Relaxed structures: Immm V3B4(110) on I41/amd Sn(100)

2 cells of V3B4(110) on 3 of Sn(100), with [1-1-1] along [01-1]; the film is strained by +4.9% and −4.5% in the plane and +0.3% along its normal. The learned potential PET-MAD placed the film on the substrate, for up to three pairs of terminations. DFT then relaxed up to 6 Å on each side of the interface, with the rest of the substrate held and the rest of the film rigid, and the same atoms of each slab alone.

The interface (40 B, 24 Sn and 30 V atoms), relaxed in r2SCAN+rVV10:
94
Lattice="3.1853 5.8365 0 -6.3705 5.8365 0 0 0 33.6" pbc="T T F"
Sn -0.438 2.922 6.63
Sn -3.623 8.759 6.63
Sn -0.438 8.759 6.63
Sn -3.624 5.84 6.67
Sn -0.439 5.84 6.67
Sn 2.746 5.84 6.67
Sn -1.763 2.917 9.37
Sn 1.422 2.916 9.37
Sn -5.422 5.835 9.389
Sn -2.237 5.835 9.389
Sn 0.949 5.835 9.389
Sn -1.763 8.753 9.37
Sn -0.544 2.933 12.223
Sn -3.692 8.792 12.232
Sn -3.381 5.833 12.282
Sn -0.141 5.865 12.301
Sn -0.592 8.761 12.355
Sn 3.012 5.857 12.456
Sn -0.779 3.013 15.189
Sn -3.651 5.951 15.238
Sn -3.855 8.914 15.2
Sn -0.44 5.978 15.271
Sn 2.669 6.026 15.814
Sn -0.783 8.94 15.792
B -0.446 2.399 17.529
V 1.224 3.951 17.497
V -1.614 4.317 17.477
B -3.634 5.309 17.549
V -1.951 6.855 17.518
V -4.779 7.234 17.478
B -3.099 8.707 17.541
B 0.083 5.786 17.568
B -1.923 2.472 18.49
B -5.111 5.392 18.493
B 0 7.188 18.499
B -3.19 10.101 18.491
V 2.243 6.287 18.613
V -0.95 9.205 18.612
V 0.043 2.825 19.6
B -2.018 3.823 19.602
B 1.763 4.313 19.605
V -0.316 5.329 19.631
V -3.141 5.744 19.605
B -5.204 6.743 19.6
B -1.421 7.233 19.612
V -3.501 8.248 19.627
B -0.274 0.982 20.668
B -3.46 3.9 20.67
B 1.642 5.67 20.667
V 0.689 7.704 20.667
B -1.545 8.59 20.67
V -2.498 10.622 20.665
B -0.385 2.337 21.734
V 1.333 3.834 21.742
V -1.519 4.239 21.721
B -3.57 5.255 21.736
B 0.21 5.733 21.737
V -1.851 6.751 21.744
V -4.705 7.157 21.721
B -2.977 8.652 21.735
B -1.822 2.398 22.793
B -5.007 5.317 22.793
V 2.323 6.205 22.781
B 0.099 7.092 22.787
V -0.863 9.123 22.781
B -3.086 10.011 22.787
B 1.853 4.236 23.846
B -1.332 7.154 23.846
V 0.134 2.745 23.851
B -1.931 3.753 23.857
V -0.215 5.25 23.875
V -3.051 5.663 23.851
B -5.116 6.671 23.857
V -3.4 8.168 23.875
B -0.186 0.919 24.912
B -3.371 3.837 24.912
B 1.736 5.589 24.903
V 0.784 7.608 24.864
B -1.449 8.507 24.903
V -2.401 10.526 24.864
V 1.476 3.735 25.929
V -1.414 4.129 25.919
V -1.709 6.654 25.929
V -4.599 7.047 25.919
B -0.278 2.26 26.112
B -3.463 5.179 26.112
B 0.316 5.608 26.073
B -2.869 8.527 26.073
V 2.466 6.078 26.861
V -0.719 8.997 26.861
B -1.785 2.319 26.998
B -4.97 5.237 26.998
B 0.206 7.019 26.998
B -2.979 9.937 26.998

The strained slab of Immm V3B4(110) alone (40 B and 30 V atoms), relaxed in r2SCAN+rVV10:
70
Lattice="3.1853 5.8365 0 -6.3705 5.8365 0 0 0 23.04" pbc="T T F"
B -0.419 2.433 6.781
V -1.615 4.359 6.822
B -3.604 5.351 6.782
B 0.007 5.776 6.75
V -4.801 7.277 6.822
B -3.178 8.694 6.75
V 1.158 3.948 6.852
V -2.027 6.867 6.852
B -0.03 7.221 7.637
B -3.215 10.139 7.637
B -1.926 2.486 7.695
B -5.111 5.405 7.695
V 2.223 6.321 7.853
V -0.962 9.239 7.853
V 0.033 2.85 8.887
B -2.035 3.83 8.872
B 1.765 4.341 8.873
V -0.333 5.353 8.888
V -3.153 5.768 8.887
B -5.22 6.748 8.872
B -1.42 7.259 8.873
V -3.518 8.272 8.888
B -0.291 1 9.926
B -3.476 3.918 9.926
B 1.627 5.697 9.92
V 0.659 7.723 9.917
B -1.558 8.615 9.92
V -2.527 10.641 9.917
B -0.397 2.352 11.002
V 1.319 3.847 11.004
V -1.529 4.258 10.989
B -3.583 5.27 11.002
B 0.199 5.75 10.996
V -1.866 6.766 11.004
V -4.715 7.176 10.989
B -2.987 8.668 10.996
V 2.31 6.22 12.042
B 0.086 7.107 12.048
V -0.875 9.138 12.042
B -3.099 10.025 12.048
B -1.835 2.413 12.054
B -5.02 5.331 12.054
V 0.122 2.759 13.113
B -1.944 3.767 13.118
B 1.84 4.25 13.107
V -0.228 5.264 13.136
V -3.064 5.677 13.113
B -5.129 6.685 13.118
B -1.345 7.169 13.107
V -3.413 8.182 13.136
V 0.771 7.622 14.125
V -2.414 10.541 14.125
B -0.198 0.934 14.173
B -3.384 3.852 14.173
B 1.723 5.603 14.164
B -1.462 8.522 14.164
V 1.463 3.75 15.191
V -1.426 4.144 15.181
V -1.722 6.668 15.191
V -4.612 7.062 15.181
B 0.303 5.623 15.335
B -2.882 8.541 15.335
B -0.29 2.275 15.373
B -3.476 5.193 15.373
V 2.453 6.093 16.122
V -0.732 9.011 16.122
B -1.798 2.334 16.259
B -4.983 5.252 16.259
B 0.193 7.033 16.259
B -2.992 9.952 16.259

The interface (40 B, 24 Sn and 30 V atoms), relaxed in r2SCAN+rVV10:
94
Lattice="3.1853 5.8365 0 -6.3705 5.8365 0 0 0 33.6" pbc="T T F"
Sn -0.438 2.922 6.767
Sn -3.624 5.84 6.806
Sn -0.439 5.84 6.806
Sn 2.746 5.84 6.806
Sn -3.623 8.759 6.767
Sn -0.438 8.759 6.767
Sn -1.763 2.917 9.507
Sn 1.422 2.916 9.507
Sn -5.422 5.835 9.525
Sn -2.237 5.835 9.525
Sn 0.949 5.835 9.525
Sn -1.763 8.753 9.507
Sn -3.54 5.825 12.262
Sn 3.021 5.892 12.306
Sn -3.689 8.786 12.274
Sn -0.678 2.963 12.446
Sn -0.637 8.725 12.55
Sn 0.009 5.831 12.829
Sn -2.237 5.742 14.913
Sn 1.484 2.807 15.016
Sn 1.428 5.805 15.537
Sn -1.513 2.935 15.591
Sn -1.384 8.586 15.595
Sn -5.083 5.701 15.768
B -1.569 4.733 17.354
B -0.331 5.858 17.393
B -4.757 7.611 17.39
B -3.541 8.762 17.395
V 0.638 3.845 17.483
V -2.53 6.772 17.486
B 0.153 1.856 18.348
B -3.02 4.78 18.332
B -0.42 7.263 18.323
B -3.62 10.171 18.318
V 1.595 6.22 18.446
V -1.598 9.149 18.413
V -1.868 2.897 18.489
V -5.062 5.813 18.527
B 0.068 3.212 19.484
B 1.335 4.375 19.488
V -0.896 5.272 19.513
B -3.108 6.127 19.484
B -1.846 7.299 19.481
V -4.088 8.183 19.515
B 1.217 5.729 20.544
V 0.085 7.63 20.523
B -1.967 8.65 20.538
V -3.101 10.545 20.525
V -0.235 1.391 20.566
B -1.36 3.291 20.554
V -3.412 4.309 20.561
B -4.541 6.206 20.563
V 0.739 3.763 21.617
B -1.478 4.649 21.613
B -0.215 5.796 21.617
V -2.443 6.681 21.618
B -4.663 7.567 21.616
B -3.397 8.712 21.619
B 0.265 1.795 22.667
V -1.796 2.81 22.678
B -2.92 4.714 22.667
V -4.981 5.728 22.678
V 1.741 6.131 22.662
B -0.323 7.148 22.675
V -1.445 9.049 22.662
B -3.509 10.067 22.675
B 0.163 3.148 23.735
B 1.43 4.286 23.737
V -0.793 5.183 23.737
B -3.023 6.066 23.735
B -1.756 7.204 23.737
V -3.978 8.101 23.737
V -0.174 1.303 24.776
B -1.273 3.24 24.788
V -3.359 4.222 24.776
B 1.291 5.635 24.788
B -4.458 6.159 24.788
V 0.213 7.548 24.765
B -1.895 8.553 24.788
V -2.973 10.466 24.765
V 0.866 3.663 25.795
V -2.319 6.581 25.795
B -1.387 4.575 25.951
B -0.109 5.689 26.001
B -4.572 7.493 25.951
B -3.294 8.607 26.001
V -1.702 2.696 26.822
V -4.888 5.614 26.822
V 1.893 6.048 26.798
V -1.293 8.967 26.798
B 0.316 1.717 26.88
B -2.869 4.635 26.88
B -0.168 7.131 26.89
B -3.353 10.05 26.89

The strained slab of Immm V3B4(110) alone (40 B and 30 V atoms), relaxed in r2SCAN+rVV10:
70
Lattice="3.1853 5.8365 0 -6.3705 5.8365 0 0 0 23.04" pbc="T T F"
B -1.536 4.715 6.755
B -0.343 5.854 6.751
B -4.721 7.633 6.754
B -3.529 8.772 6.751
V 0.619 3.866 6.909
V -2.566 6.785 6.909
B 0.13 1.843 7.607
B -3.055 4.761 7.607
B -0.431 7.271 7.646
B -3.616 10.189 7.646
V -1.877 2.902 7.847
V -5.062 5.821 7.847
V 1.584 6.203 7.829
V -1.601 9.122 7.829
B 0.059 3.189 8.847
B -3.126 6.107 8.847
B 1.321 4.363 8.862
V -0.906 5.26 8.896
B -1.864 7.282 8.862
V -4.091 8.178 8.896
V -0.253 1.378 9.917
B -1.371 3.279 9.923
V -3.438 4.296 9.917
B 1.198 5.714 9.924
B -4.557 6.197 9.923
V 0.072 7.614 9.894
B -1.987 8.633 9.924
V -3.113 10.533 9.894
V 0.721 3.749 10.98
B -1.491 4.633 10.987
B -0.231 5.781 10.992
V -2.464 6.667 10.98
B -4.677 7.551 10.987
B -3.416 8.699 10.992
B 0.251 1.78 12.034
V -1.81 2.794 12.046
B -2.934 4.698 12.034
V -4.995 5.712 12.046
V 1.727 6.115 12.03
B -0.337 7.133 12.042
V -1.459 9.034 12.03
B -3.523 10.051 12.042
B 0.149 3.132 13.103
B 1.416 4.27 13.104
V -0.806 5.168 13.104
B -3.036 6.051 13.103
B -1.77 7.188 13.104
V -3.992 8.086 13.104
V -0.188 1.288 14.143
V -3.373 4.206 14.143
V 0.199 7.532 14.132
V -2.986 10.451 14.132
B -1.287 3.224 14.156
B 1.277 5.619 14.155
B -4.472 6.143 14.156
B -1.909 8.537 14.155
V 0.852 3.647 15.163
V -2.333 6.565 15.163
B -1.401 4.559 15.319
B -4.586 7.477 15.319
B -0.123 5.673 15.368
B -3.308 8.591 15.368
B 0.302 1.701 16.248
V -1.716 2.68 16.189
B -2.883 4.619 16.248
V -4.901 5.598 16.189
V 1.879 6.033 16.165
V -1.306 8.951 16.165
B -0.181 7.116 16.258
B -3.367 10.034 16.258
